Relaxed structures from a DFT study of Sc in place of Al at the 180° domain wall on (21-30) in wurtzite AlN

They can include metastable forms and reference structures, such as a clean host or a free molecule. Learned potentials proposed many of the starting structures, and made any amorphous part.

The defect with the wall at one place (Al161N162Sc), relaxed in r2SCAN+rVV10:
324
Lattice="14.9181 0 0 0 8.2116 0 -0.0002 2.931 27.5021" pbc="T T T"
N 2.645 0.241 0.375
N 7.616 0.24 0.374
N 12.588 0.241 0.375
Al 4.56 0.253 0.381
Al 9.53 0.252 0.38
Al 14.503 0.253 0.38
N 0.158 1.983 0.713
Al 2.072 1.971 0.716
N 5.13 1.984 0.714
Al 7.045 1.971 0.717
N 10.101 1.984 0.714
Al 12.016 1.971 0.716
N 2.642 5.528 1.395
Al 4.562 5.53 1.404
N 7.613 5.527 1.396
Al 9.532 5.53 1.404
N 12.585 5.528 1.396
Al 14.505 5.53 1.402
N 0.171 7.279 1.707
Al 2.058 7.273 1.7
N 5.144 7.279 1.71
Al 7.03 7.273 1.702
N 10.115 7.279 1.71
Al 12.001 7.273 1.701
N 2.655 2.591 2.386
Al 4.545 2.589 2.382
N 7.627 2.59 2.388
Al 9.517 2.588 2.383
N 12.599 2.591 2.386
Al 14.49 2.589 2.379
N 0.169 4.342 2.72
Al 2.061 4.347 2.717
N 5.142 4.342 2.726
Al 7.033 4.347 2.721
N 10.113 4.342 2.727
Al 12.004 4.346 2.719
N 2.651 7.867 3.397
Al 4.547 7.869 3.403
N 7.623 7.867 3.399
Al 9.519 7.869 3.404
N 12.595 7.867 3.398
Al 14.492 7.869 3.4
N 0.165 1.414 3.732
Al 2.062 1.413 3.737
N 5.138 1.415 3.738
Al 7.035 1.413 3.741
N 10.109 1.415 3.739
Al 12.006 1.413 3.738
N 2.653 4.933 4.412
Al 4.549 4.932 4.418
N 7.624 4.932 4.417
Al 9.519 4.931 4.419
N 12.595 4.931 4.414
Al 14.492 4.932 4.409
N 0.164 6.691 4.746
Al 2.064 6.692 4.748
N 5.138 6.692 4.752
Al 7.036 6.692 4.753
N 10.109 6.691 4.753
Al 12.008 6.692 4.75
N 2.652 2.001 5.428
Al 4.55 2.001 5.43
N 7.624 2 5.432
Al 9.521 1.999 5.432
N 12.596 2 5.429
Al 14.494 2 5.422
N 0.166 3.758 5.751
Al 2.063 3.76 5.761
N 5.14 3.759 5.769
Al 7.037 3.76 5.771
N 10.108 3.758 5.771
Al 12.005 3.759 5.766
N 2.652 7.279 6.442
Al 4.55 7.279 6.446
N 7.624 7.279 6.447
Al 9.521 7.278 6.447
N 12.596 7.278 6.444
Al 14.494 7.278 6.439
N 0.166 0.824 6.771
Al 2.063 0.827 6.779
N 5.138 0.827 6.784
Al 7.035 0.826 6.785
N 10.11 0.826 6.785
Al 12.008 0.826 6.782
Al 14.49 4.347 7.435
N 2.657 4.349 7.451
Al 4.553 4.347 7.46
N 7.625 4.346 7.464
Al 9.521 4.346 7.464
N 12.592 4.345 7.458
N 0.165 6.099 7.786
Al 2.064 6.104 7.793
N 5.14 6.106 7.8
Al 7.037 6.106 7.802
N 10.108 6.105 7.802
Al 12.005 6.104 7.798
N 2.652 1.416 8.472
Al 4.551 1.414 8.476
N 7.625 1.413 8.477
Al 9.522 1.412 8.478
N 12.596 1.412 8.475
Al 14.496 1.411 8.462
N 0.166 3.178 8.77
Al 2.063 3.177 8.799
N 5.143 3.172 8.813
Al 7.039 3.172 8.817
N 10.107 3.172 8.818
Al 12.004 3.171 8.814
N 2.655 6.691 9.486
Al 4.553 6.694 9.493
N 7.625 6.692 9.498
Al 9.523 6.69 9.498
N 12.592 6.687 9.493
Al 14.492 6.679 9.477
N 0.166 8.427 9.795
Al 2.062 8.447 9.817
Al 12.002 8.449 9.825
N 5.143 8.454 9.829
Al 7.037 8.453 9.83
N 10.106 8.452 9.833
N 2.671 3.773 10.486
Al 4.561 3.768 10.5
N 7.618 3.755 10.515
Al 9.518 3.757 10.513
N 12.594 3.756 10.508
Al 14.493 3.765 10.453
N 0.164 5.519 10.848
Al 2.064 5.521 10.84
N 5.144 5.523 10.85
Al 7.038 5.517 10.848
Al 12.002 5.513 10.848
N 10.104 5.516 10.856
N 2.673 9.032 11.511
Al 4.557 9.033 11.527
N 7.621 9.044 11.527
Al 9.516 9.038 11.532
N 12.597 9.035 11.518
Al 14.489 9.025 11.476
N 0.22 2.535 11.679
Al 2.084 2.574 11.803
N 5.123 2.589 11.872
Al 7.025 2.586 11.878
N 10.111 2.581 11.863
Al 12.005 2.579 11.873
N 2.67 6.123 12.53
Al 4.552 6.119 12.545
N 12.599 6.103 12.543
Al 14.486 6.159 12.539
N 7.622 6.102 12.55
Al 9.512 6.109 12.557
N 0.151 7.903 12.846
Al 2.071 7.869 12.845
N 5.131 7.861 12.861
Al 7.049 7.856 12.856
N 10.091 7.858 12.859
Al 12.013 7.854 12.852
N 2.544 3.187 13.542
Al 4.515 3.201 13.537
N 7.618 3.187 13.545
Al 9.543 3.198 13.543
N 12.549 3.162 13.566
Sc 14.665 3.182 13.552
N 5.103 4.926 13.884
Al 7.033 4.913 13.879
N 10.1 4.935 13.885
Al 12.018 4.913 13.883
Al 2.098 4.984 13.892
N 0.203 5.109 13.915
N 2.166 8.435 14.64
N 12.109 8.431 14.64
Al 5.224 8.471 14.638
N 7.138 8.457 14.638
Al 10.198 8.457 14.643
Al 0.251 8.412 14.668
Al 12.676 1.949 15.004
Al 2.715 1.962 14.992
N 4.626 1.992 14.968
Al 7.721 1.972 14.978
N 9.632 1.981 14.979
N 14.576 1.879 15.111
Al 0.284 5.547 15.712
N 2.208 5.526 15.689
Al 5.215 5.529 15.669
N 7.134 5.525 15.654
Al 10.199 5.526 15.667
N 12.117 5.517 15.665
Al 2.767 7.277 15.983
N 4.65 7.287 15.976
Al 7.724 7.271 15.963
N 9.61 7.275 15.975
Al 12.702 7.261 15.976
N 14.587 7.263 16.02
Al 5.236 2.586 16.643
N 7.127 2.586 16.647
Al 0.267 2.562 16.712
N 2.159 2.583 16.671
Al 10.211 2.586 16.652
N 12.099 2.584 16.671
Al 2.763 4.337 17.006
N 4.651 4.337 16.998
Al 7.72 4.345 16.982
N 9.612 4.34 16.991
Al 12.702 4.339 16.99
N 14.598 4.33 17.004
Al 0.265 7.869 17.698
N 2.165 7.866 17.678
Al 5.244 7.867 17.674
N 7.138 7.863 17.665
Al 10.21 7.865 17.67
N 12.106 7.861 17.672
Al 2.756 9.62 18.023
N 4.652 9.625 18.007
Al 7.723 9.622 18.005
N 9.619 9.623 18.008
Al 12.695 9.617 18.023
N 14.591 9.615 18.063
Al 0.267 4.925 18.702
N 2.165 4.926 18.696
Al 5.243 4.928 18.69
N 7.137 4.928 18.683
Al 10.212 4.927 18.685
N 12.11 4.925 18.687
Al 2.752 6.688 19.028
N 4.651 6.688 19.021
Al 7.725 6.689 19.019
N 9.623 6.687 19.021
Al 12.695 6.686 19.026
N 14.595 6.683 19.038
Al 0.268 10.207 19.734
N 2.167 10.209 19.714
Al 5.24 10.209 19.702
N 7.137 10.209 19.699
Al 10.208 10.207 19.703
N 12.104 10.207 19.712
Al 2.755 3.756 20.049
N 4.652 3.756 20.041
Al 7.726 3.757 20.037
N 9.622 3.756 20.039
Al 12.696 3.754 20.043
N 14.594 3.755 20.053
Al 0.266 7.274 20.728
N 2.165 7.275 20.722
Al 5.24 7.275 20.716
N 7.137 7.275 20.714
Al 10.211 7.275 20.716
N 12.109 7.274 20.719
Al 2.756 9.033 21.063
N 4.653 9.034 21.056
Al 7.725 9.034 21.053
N 9.621 9.033 21.056
Al 12.697 9.033 21.062
N 14.595 9.03 21.076
Al 0.266 4.343 21.742
N 2.164 4.343 21.738
Al 5.241 4.342 21.733
N 7.137 4.343 21.73
Al 10.211 4.342 21.732
N 12.108 4.343 21.735
Al 2.754 6.102 22.074
N 4.652 6.101 22.07
Al 7.726 6.102 22.068
N 9.623 6.101 22.069
Al 12.697 6.101 22.073
N 14.595 6.1 22.078
N 7.138 9.621 22.748
Al 0.266 9.62 22.762
N 2.166 9.622 22.755
Al 5.24 9.621 22.75
Al 10.21 9.62 22.75
N 12.108 9.621 22.754
Al 2.756 3.17 23.087
N 4.652 3.17 23.086
Al 7.727 3.17 23.081
N 9.623 3.17 23.085
Al 12.699 3.169 23.085
N 14.596 3.169 23.091
Al 0.267 6.689 23.767
N 2.165 6.687 23.766
Al 5.241 6.688 23.761
N 7.138 6.686 23.761
Al 10.212 6.688 23.761
N 12.109 6.686 23.765
Al 2.757 8.444 24.102
N 4.653 8.446 24.103
Al 7.728 8.444 24.097
N 9.624 8.446 24.103
Al 12.7 8.444 24.101
N 14.596 8.444 24.111
Al 0.269 3.755 24.786
N 2.161 3.76 24.778
Al 5.243 3.755 24.782
N 7.134 3.76 24.774
Al 10.214 3.755 24.781
N 12.105 3.76 24.777
Al 2.758 5.513 25.121
N 4.648 5.511 25.114
Al 7.73 5.513 25.118
N 9.62 5.511 25.114
Al 12.702 5.512 25.12
N 14.592 5.51 25.117
Al 0.273 9.04 25.805
N 2.159 9.034 25.794
Al 5.246 9.04 25.801
N 7.132 9.034 25.791
Al 10.216 9.04 25.8
N 12.102 9.034 25.794
Al 2.743 10.783 26.099
N 4.663 10.786 26.106
Al 7.714 10.783 26.097
N 9.634 10.786 26.105
Al 12.686 10.783 26.099
N 14.606 10.785 26.107
Al 0.258 6.131 26.786
N 2.173 6.118 26.788
Al 5.231 6.13 26.785
N 7.146 6.117 26.787
Al 10.201 6.13 26.784
N 12.116 6.118 26.788
Al 2.745 7.849 27.122
Al 7.716 7.849 27.121
Al 12.688 7.848 27.122
N 4.659 7.86 27.127
N 9.63 7.861 27.127
N 14.602 7.86 27.128

The defect with the wall at one place (Al161N162Sc), relaxed in r2SCAN+rVV10:
324
Lattice="14.9181 0 0 0 8.2116 0 -0.0002 2.931 27.5021" pbc="T T T"
N 2.645 0.241 0.375
N 7.617 0.24 0.375
N 12.589 0.241 0.374
Al 4.559 0.253 0.381
Al 9.531 0.253 0.38
Al 14.503 0.253 0.38
N 0.157 1.983 0.713
Al 2.072 1.971 0.717
N 5.13 1.984 0.715
Al 7.045 1.971 0.717
N 10.101 1.984 0.714
Al 12.016 1.971 0.716
N 2.641 5.528 1.396
Al 4.561 5.53 1.405
N 7.612 5.527 1.397
Al 9.532 5.53 1.405
N 12.584 5.527 1.395
Al 14.504 5.53 1.402
N 0.17 7.279 1.708
Al 2.057 7.273 1.701
N 5.144 7.279 1.71
Al 7.029 7.273 1.702
N 10.115 7.279 1.71
Al 12.001 7.273 1.7
N 2.654 2.591 2.387
Al 4.544 2.589 2.383
N 7.626 2.59 2.388
Al 9.516 2.588 2.383
N 12.598 2.59 2.386
Al 14.489 2.588 2.38
N 0.168 4.341 2.722
Al 2.059 4.347 2.719
N 5.141 4.341 2.727
Al 7.032 4.346 2.721
N 10.112 4.341 2.727
Al 12.003 4.346 2.719
N 2.649 7.867 3.398
Al 4.545 7.869 3.404
N 7.621 7.867 3.399
Al 9.517 7.869 3.404
N 12.594 7.867 3.397
Al 14.49 7.869 3.4
N 0.163 1.414 3.734
Al 2.061 1.413 3.739
N 5.136 1.415 3.74
Al 7.033 1.413 3.741
N 10.108 1.415 3.739
Al 12.005 1.412 3.739
N 2.65 4.932 4.414
Al 4.546 4.931 4.42
N 7.622 4.931 4.418
Al 9.517 4.931 4.42
N 12.593 4.931 4.414
Al 14.49 4.932 4.412
N 0.162 6.69 4.747
Al 2.062 6.692 4.749
Al 12.006 6.691 4.75
N 5.135 6.691 4.753
Al 7.034 6.692 4.752
N 10.107 6.691 4.753
N 2.649 2 5.43
Al 4.547 2 5.432
N 7.621 1.999 5.433
Al 9.518 1.999 5.432
N 12.593 2 5.43
Al 14.492 1.999 5.425
N 0.163 3.758 5.756
Al 2.061 3.759 5.765
N 5.136 3.758 5.77
Al 7.033 3.759 5.77
N 10.106 3.758 5.77
Al 12.003 3.758 5.766
N 2.648 7.279 6.443
Al 4.546 7.278 6.446
N 7.621 7.278 6.446
Al 9.518 7.278 6.446
N 12.593 7.278 6.444
Al 14.491 7.278 6.439
N 0.162 0.824 6.775
Al 2.06 0.826 6.782
N 5.134 0.826 6.785
Al 7.032 0.826 6.785
N 10.107 0.825 6.785
Al 12.005 0.825 6.783
Al 14.488 4.346 7.441
N 2.651 4.346 7.456
Al 4.547 4.345 7.462
N 7.621 4.345 7.464
Al 9.517 4.345 7.463
N 12.59 4.345 7.457
N 0.161 6.1 7.787
Al 2.06 6.103 7.795
N 5.135 6.105 7.799
Al 7.032 6.105 7.799
N 10.105 6.104 7.8
Al 12.002 6.104 7.796
N 2.647 1.413 8.476
Al 4.545 1.413 8.477
N 7.621 1.412 8.478
Al 9.517 1.412 8.478
N 12.593 1.412 8.476
Al 14.493 1.411 8.466
N 0.162 3.176 8.78
Al 2.06 3.175 8.808
N 5.136 3.171 8.816
Al 7.031 3.171 8.816
N 10.103 3.172 8.818
Al 12.001 3.172 8.812
N 2.649 6.69 9.487
Al 4.546 6.691 9.491
N 7.621 6.691 9.492
Al 9.517 6.69 9.493
N 12.59 6.688 9.489
Al 14.489 6.682 9.477
N 0.162 8.431 9.804
Al 2.06 8.447 9.826
Al 7.031 8.45 9.831
N 10.103 8.449 9.832
Al 12.001 8.448 9.828
N 5.136 8.45 9.83
N 2.662 3.768 10.498
Al 4.554 3.763 10.508
N 7.611 3.758 10.512
Al 9.509 3.759 10.511
N 12.589 3.758 10.506
Al 14.492 3.763 10.466
N 0.16 5.521 10.845
Al 2.062 5.521 10.844
N 5.137 5.523 10.846
Al 7.029 5.52 10.844
Al 11.999 5.518 10.844
N 10.101 5.519 10.851
N 2.663 9.026 11.519
Al 4.553 9.033 11.524
N 7.612 9.034 11.527
Al 9.508 9.036 11.524
N 12.588 9.034 11.522
Al 14.489 9.028 11.484
N 0.207 2.546 11.719
Al 2.08 2.574 11.827
Al 11.976 2.578 11.85
N 5.121 2.587 11.874
Al 7.024 2.583 11.867
N 10.084 2.581 11.86
N 2.665 6.119 12.532
Al 4.552 6.107 12.543
N 7.614 6.106 12.54
Al 9.504 6.107 12.547
N 12.591 6.11 12.539
Al 14.488 6.146 12.535
N 0.166 7.897 12.871
Al 2.062 7.871 12.884
N 5.144 7.861 12.881
Al 7.028 7.861 12.886
N 10.101 7.864 12.883
Al 11.994 7.865 12.886
N 2.601 3.17 13.567
Al 4.518 3.177 13.572
N 7.623 3.168 13.561
Al 9.516 3.175 13.572
N 12.488 3.166 13.561
Sc 14.549 3.174 13.582
N 5.11 4.922 13.88
Al 7.041 4.916 13.868
N 10.067 4.935 13.882
Al 11.981 4.931 13.867
Al 2.099 4.964 13.884
N 0.2 5.082 13.903
N 2.665 8.449 14.559
Al 14.505 8.434 14.58
Al 4.574 8.472 14.557
N 7.599 8.46 14.562
Al 9.513 8.473 14.56
N 12.584 8.453 14.563
Al 2.1 1.958 14.937
N 5.116 2.003 14.903
Al 7.039 1.987 14.895
N 10.073 1.99 14.914
Al 11.982 1.967 14.903
N 0.209 1.883 15.028
N 7.142 5.513 15.649
N 2.204 5.522 15.679
Al 5.23 5.529 15.661
Al 10.186 5.53 15.663
N 12.101 5.511 15.653
Al 0.289 5.554 15.694
Al 7.707 7.247 15.997
Al 12.678 7.239 16.005
Al 2.766 7.255 16.009
N 4.678 7.267 16
N 9.623 7.264 15.996
N 14.588 7.251 16.03
Al 0.291 2.577 16.74
N 2.212 2.599 16.706
Al 5.227 2.594 16.689
N 7.146 2.587 16.675
Al 10.19 2.594 16.691
N 12.113 2.585 16.677
Al 2.78 4.343 17.004
N 4.662 4.347 17
Al 7.725 4.336 16.983
N 9.611 4.344 16.995
Al 12.707 4.33 16.975
N 14.602 4.334 16.991
Al 0.272 7.871 17.68
N 2.167 7.872 17.676
Al 5.253 7.864 17.673
N 7.14 7.864 17.674
Al 10.212 7.866 17.667
N 12.102 7.866 17.674
Al 2.772 9.622 18.025
N 4.659 9.616 18.02
Al 7.728 9.623 18.005
N 9.618 9.618 18.016
Al 12.701 9.622 18.008
N 14.593 9.616 18.048
Al 0.272 4.933 18.694
N 2.169 4.934 18.693
Al 5.25 4.935 18.694
N 7.143 4.931 18.684
Al 10.218 4.932 18.686
N 12.117 4.928 18.677
Al 2.757 6.692 19.032
N 4.655 6.692 19.028
Al 7.732 6.688 19.027
N 9.628 6.69 19.025
Al 12.701 6.688 19.024
N 14.6 6.69 19.031
Al 0.272 10.207 19.728
N 2.17 10.208 19.715
Al 5.248 10.209 19.711
N 7.143 10.208 19.704
Al 10.215 10.207 19.707
N 12.111 10.207 19.705
Al 2.757 3.758 20.044
N 4.656 3.757 20.041
Al 7.731 3.757 20.037
N 9.628 3.757 20.037
Al 12.7 3.756 20.035
N 14.6 3.757 20.043
Al 0.269 7.276 20.724
N 2.168 7.278 20.723
Al 5.244 7.277 20.72
N 7.141 7.276 20.718
Al 10.216 7.276 20.717
N 12.113 7.275 20.717
Al 2.758 9.036 21.065
N 4.656 9.035 21.061
Al 7.73 9.035 21.057
N 9.627 9.034 21.059
Al 12.7 9.035 21.058
N 14.598 9.032 21.07
Al 0.269 4.344 21.736
N 2.167 4.344 21.736
Al 5.244 4.343 21.734
N 7.141 4.343 21.73
Al 10.216 4.343 21.731
N 12.113 4.343 21.729
Al 2.756 6.103 22.074
N 4.654 6.102 22.072
Al 7.73 6.102 22.07
N 9.627 6.101 22.07
Al 12.701 6.101 22.07
N 14.599 6.101 22.074
Al 0.269 9.621 22.759
N 2.168 9.623 22.756
Al 5.243 9.622 22.754
N 7.141 9.622 22.751
Al 10.214 9.621 22.752
N 12.112 9.622 22.751
Al 2.757 3.171 23.086
N 4.654 3.171 23.087
Al 7.73 3.171 23.082
N 9.627 3.171 23.084
Al 12.702 3.171 23.082
N 14.599 3.171 23.087
Al 0.269 6.689 23.765
N 2.167 6.687 23.765
Al 5.243 6.689 23.763
N 7.14 6.687 23.763
Al 10.215 6.689 23.761
N 12.112 6.686 23.763
Al 2.758 8.444 24.102
N 4.655 8.446 24.105
Al 7.731 8.444 24.099
N 9.626 8.446 24.104
Al 12.702 8.444 24.099
N 14.599 8.445 24.108
Al 0.271 3.756 24.783
N 2.162 3.761 24.777
Al 5.244 3.756 24.783
N 7.135 3.76 24.775
Al 10.216 3.755 24.781
N 12.107 3.76 24.774
Al 2.759 5.513 25.121
N 4.649 5.511 25.115
Al 7.732 5.513 25.119
N 9.622 5.511 25.114
Al 12.704 5.513 25.119
N 14.594 5.511 25.116
Al 0.273 9.04 25.803
N 2.16 9.035 25.795
Al 5.247 9.041 25.802
N 7.133 9.034 25.793
Al 10.218 9.04 25.801
N 12.104 9.034 25.792
Al 2.743 10.784 26.099
N 4.663 10.786 26.107
Al 7.715 10.784 26.098
N 9.635 10.786 26.105
Al 12.687 10.783 26.097
N 14.607 10.786 26.106
Al 0.258 6.131 26.785
N 2.173 6.118 26.789
Al 5.231 6.131 26.786
N 7.146 6.117 26.788
Al 10.203 6.131 26.785
N 12.117 6.117 26.787
Al 2.745 7.849 27.123
Al 7.717 7.849 27.122
Al 12.689 7.849 27.121
N 4.659 7.861 27.128
N 9.631 7.861 27.128
N 14.603 7.86 27.127

The defect with the wall at one place (Al161N162Sc), relaxed in r2SCAN+rVV10:
324
Lattice="14.9181 0 0 0 8.2116 0 -0.0002 2.931 27.5021" pbc="T T T"
N 2.645 0.241 0.375
N 7.617 0.24 0.375
N 12.589 0.241 0.374
Al 4.559 0.253 0.381
Al 9.531 0.252 0.381
Al 14.503 0.253 0.38
N 0.157 1.983 0.713
Al 2.072 1.971 0.717
N 5.13 1.984 0.715
Al 7.045 1.971 0.718
N 10.102 1.984 0.715
Al 12.017 1.971 0.716
N 2.641 5.528 1.396
Al 4.561 5.53 1.405
N 7.613 5.527 1.397
Al 9.532 5.53 1.404
N 12.585 5.527 1.395
Al 14.505 5.53 1.402
N 0.17 7.278 1.708
Al 2.057 7.273 1.701
N 5.144 7.279 1.71
Al 7.03 7.272 1.702
N 10.115 7.279 1.71
Al 12.001 7.272 1.7
N 2.654 2.59 2.387
Al 4.545 2.588 2.384
N 7.627 2.59 2.389
Al 9.516 2.588 2.383
N 12.599 2.59 2.387
Al 14.489 2.588 2.38
N 0.168 4.341 2.721
Al 2.06 4.346 2.719
N 5.141 4.341 2.727
Al 7.032 4.346 2.721
N 10.113 4.341 2.727
Al 12.004 4.346 2.719
N 2.65 7.866 3.398
Al 4.546 7.868 3.404
N 7.622 7.866 3.4
Al 9.518 7.868 3.404
N 12.594 7.866 3.398
Al 14.491 7.868 3.401
N 0.163 1.413 3.735
Al 2.061 1.412 3.739
N 5.136 1.414 3.74
Al 7.033 1.412 3.742
N 10.108 1.414 3.74
Al 12.006 1.412 3.739
N 2.651 4.931 4.414
Al 4.547 4.931 4.419
N 7.622 4.931 4.417
Al 9.518 4.931 4.419
N 12.594 4.931 4.414
Al 14.491 4.931 4.411
N 0.163 6.69 4.748
Al 2.062 6.691 4.75
N 5.136 6.691 4.753
Al 7.035 6.691 4.753
N 10.108 6.69 4.753
Al 12.007 6.691 4.75
N 2.65 1.999 5.43
Al 4.547 1.999 5.432
N 7.622 1.999 5.433
Al 9.519 1.998 5.433
N 12.594 1.999 5.43
Al 14.492 1.998 5.425
N 0.164 3.757 5.755
Al 2.061 3.759 5.764
N 5.137 3.758 5.77
Al 7.034 3.758 5.77
N 10.107 3.757 5.77
Al 12.004 3.758 5.766
N 2.649 7.277 6.444
Al 4.547 7.277 6.446
N 7.622 7.277 6.447
Al 9.519 7.277 6.447
N 12.594 7.277 6.445
Al 14.492 7.277 6.44
N 0.163 0.823 6.775
Al 2.061 0.825 6.782
N 5.135 0.825 6.786
Al 7.033 0.825 6.786
N 10.108 0.825 6.786
Al 12.006 0.824 6.784
Al 14.489 4.345 7.439
N 2.652 4.346 7.455
Al 4.548 4.345 7.461
N 7.622 4.345 7.463
Al 9.518 4.344 7.462
N 12.591 4.344 7.457
N 0.162 6.098 7.789
Al 2.061 6.102 7.796
N 5.137 6.104 7.8
Al 7.034 6.104 7.801
N 10.107 6.104 7.801
Al 12.003 6.103 7.798
N 2.648 1.412 8.476
Al 4.546 1.412 8.479
N 7.622 1.411 8.479
Al 9.518 1.411 8.479
N 12.594 1.411 8.477
Al 14.494 1.409 8.467
N 0.164 3.175 8.777
Al 2.061 3.174 8.806
N 5.138 3.17 8.814
Al 7.033 3.17 8.815
N 10.105 3.171 8.816
Al 12.002 3.171 8.811
N 2.65 6.688 9.488
Al 4.547 6.691 9.492
N 7.622 6.691 9.494
Al 9.519 6.689 9.495
N 12.591 6.686 9.492
Al 14.49 6.68 9.479
N 0.163 8.428 9.805
Al 2.061 8.445 9.827
N 5.137 8.45 9.832
Al 7.032 8.45 9.832
N 10.104 8.449 9.835
Al 12.002 8.447 9.829
N 2.664 3.767 10.494
Al 4.555 3.762 10.505
N 7.613 3.758 10.51
Al 9.509 3.758 10.508
N 12.591 3.757 10.504
Al 14.492 3.761 10.461
N 0.161 5.518 10.848
Al 2.064 5.519 10.847
N 5.139 5.521 10.847
Al 7.032 5.519 10.848
N 10.103 5.516 10.852
Al 12.002 5.516 10.85
N 2.664 9.026 11.521
Al 4.556 9.032 11.529
N 7.612 9.036 11.53
Al 9.509 9.034 11.528
N 12.589 9.035 11.523
Al 14.491 9.023 11.487
N 0.211 2.543 11.71
Al 2.083 2.575 11.823
Al 11.977 2.582 11.849
N 5.123 2.589 11.871
Al 7.026 2.587 11.867
N 10.085 2.583 11.857
N 2.661 6.113 12.535
Al 4.553 6.108 12.539
N 7.613 6.1 12.545
Al 9.509 6.106 12.544
N 12.591 6.103 12.546
Al 14.493 6.146 12.537
N 0.161 7.9 12.88
Al 2.062 7.869 12.881
N 5.138 7.863 12.888
Al 7.029 7.859 12.882
N 10.099 7.865 12.888
Al 11.998 7.862 12.88
N 2.597 3.174 13.562
Al 4.521 3.171 13.567
N 7.622 3.173 13.559
Al 9.521 3.169 13.567
N 12.488 3.169 13.559
Sc 14.554 3.169 13.567
N 5.127 4.924 13.899
Al 7.024 4.924 13.904
N 10.089 4.938 13.904
Al 11.975 4.938 13.909
Al 2.083 4.971 13.916
N 0.215 5.086 13.932
N 2.667 8.434 14.584
Al 4.55 8.449 14.589
N 7.618 8.447 14.579
N 12.595 8.44 14.581
Al 14.486 8.419 14.614
Al 9.502 8.451 14.59
Al 2.097 1.964 14.928
N 5.11 1.995 14.896
Al 7.041 1.989 14.885
N 10.069 1.983 14.907
Al 11.983 1.972 14.894
N 0.198 1.888 15.018
N 2.665 5.539 15.594
Al 4.573 5.548 15.582
N 7.601 5.528 15.579
Al 9.515 5.545 15.578
N 12.584 5.525 15.582
Al 14.501 5.565 15.606
Al 2.072 7.264 15.927
N 5.136 7.28 15.923
Al 7.044 7.264 15.915
N 10.093 7.274 15.922
Al 12.007 7.258 15.917
N 0.157 7.272 15.959
Al 0.287 2.582 16.732
N 2.204 2.595 16.698
Al 5.227 2.597 16.679
N 7.141 2.581 16.668
Al 10.188 2.596 16.682
N 12.105 2.576 16.672
Al 2.763 4.327 17.025
N 4.676 4.334 17.016
Al 7.707 4.314 17.013
N 9.623 4.33 17.011
Al 12.686 4.304 17.012
N 14.605 4.318 17.015
Al 0.262 7.882 17.723
N 2.182 7.879 17.704
Al 5.233 7.874 17.705
N 7.153 7.869 17.695
Al 10.197 7.875 17.703
N 12.118 7.869 17.693
Al 2.773 9.619 18.019
N 4.656 9.623 18.016
Al 7.729 9.616 18.001
N 9.614 9.623 18.014
Al 12.703 9.615 18.004
N 14.59 9.622 18.046
Al 0.273 4.934 18.686
N 2.165 4.939 18.692
Al 5.25 4.935 18.688
N 7.138 4.934 18.689
Al 10.216 4.932 18.68
N 12.108 4.931 18.683
Al 2.76 6.695 19.027
N 4.651 6.687 19.03
Al 7.732 6.69 19.021
N 9.622 6.686 19.028
Al 12.701 6.689 19.019
N 14.594 6.685 19.035
Al 0.272 10.214 19.727
N 2.17 10.213 19.712
Al 5.247 10.214 19.709
N 7.142 10.211 19.701
Al 10.215 10.212 19.706
N 12.11 10.21 19.702
Al 2.757 3.76 20.045
N 4.655 3.761 20.041
Al 7.731 3.757 20.041
N 9.627 3.76 20.039
Al 12.7 3.756 20.04
N 14.599 3.762 20.045
Al 0.27 7.275 20.727
N 2.167 7.278 20.723
Al 5.245 7.277 20.723
N 7.141 7.276 20.718
Al 10.216 7.275 20.72
N 12.112 7.274 20.717
Al 2.757 9.037 21.061
N 4.655 9.036 21.057
Al 7.728 9.036 21.054
N 9.626 9.035 21.055
Al 12.699 9.035 21.055
N 14.598 9.033 21.067
Al 0.269 4.346 21.737
N 2.167 4.346 21.735
Al 5.243 4.344 21.734
N 7.14 4.345 21.732
Al 10.215 4.343 21.732
N 12.112 4.344 21.731
Al 2.756 6.104 22.074
N 4.654 6.103 22.073
Al 7.729 6.103 22.071
N 9.626 6.102 22.071
Al 12.7 6.103 22.071
N 14.598 6.102 22.076
N 7.14 9.623 22.749
N 12.112 9.622 22.75
Al 0.268 9.622 22.758
N 2.167 9.623 22.754
Al 5.242 9.623 22.752
Al 10.213 9.622 22.75
Al 2.757 3.172 23.085
N 4.654 3.172 23.086
Al 7.73 3.171 23.082
N 9.626 3.171 23.084
Al 12.702 3.171 23.082
N 14.598 3.171 23.087
Al 0.269 6.69 23.766
N 2.167 6.688 23.766
Al 5.243 6.69 23.764
N 7.14 6.687 23.764
Al 10.215 6.689 23.762
N 12.112 6.687 23.763
Al 2.758 8.445 24.101
N 4.654 8.447 24.104
Al 7.73 8.445 24.098
N 9.626 8.447 24.103
Al 12.702 8.445 24.098
N 14.598 8.447 24.107
Al 0.271 3.756 24.783
N 2.162 3.761 24.777
Al 5.244 3.756 24.782
N 7.135 3.76 24.775
Al 10.216 3.755 24.781
N 12.107 3.76 24.775
Al 2.759 5.514 25.121
N 4.649 5.512 25.115
Al 7.731 5.513 25.119
N 9.621 5.511 25.114
Al 12.704 5.513 25.119
N 14.594 5.511 25.116
Al 0.273 9.041 25.803
N 2.16 9.035 25.794
Al 5.247 9.041 25.802
N 7.133 9.034 25.792
Al 10.218 9.041 25.801
N 12.104 9.034 25.792
Al 2.743 10.784 26.099
N 4.663 10.787 26.106
Al 7.715 10.784 26.098
N 9.635 10.787 26.106
Al 12.688 10.784 26.097
N 14.607 10.786 26.106
Al 0.258 6.131 26.785
N 2.173 6.118 26.789
Al 5.231 6.131 26.786
N 7.146 6.118 26.788
Al 10.203 6.131 26.785
N 12.117 6.118 26.788
Al 2.745 7.849 27.122
Al 7.717 7.849 27.122
Al 12.689 7.849 27.12
N 4.66 7.861 27.128
N 9.631 7.861 27.127
N 14.603 7.861 27.126
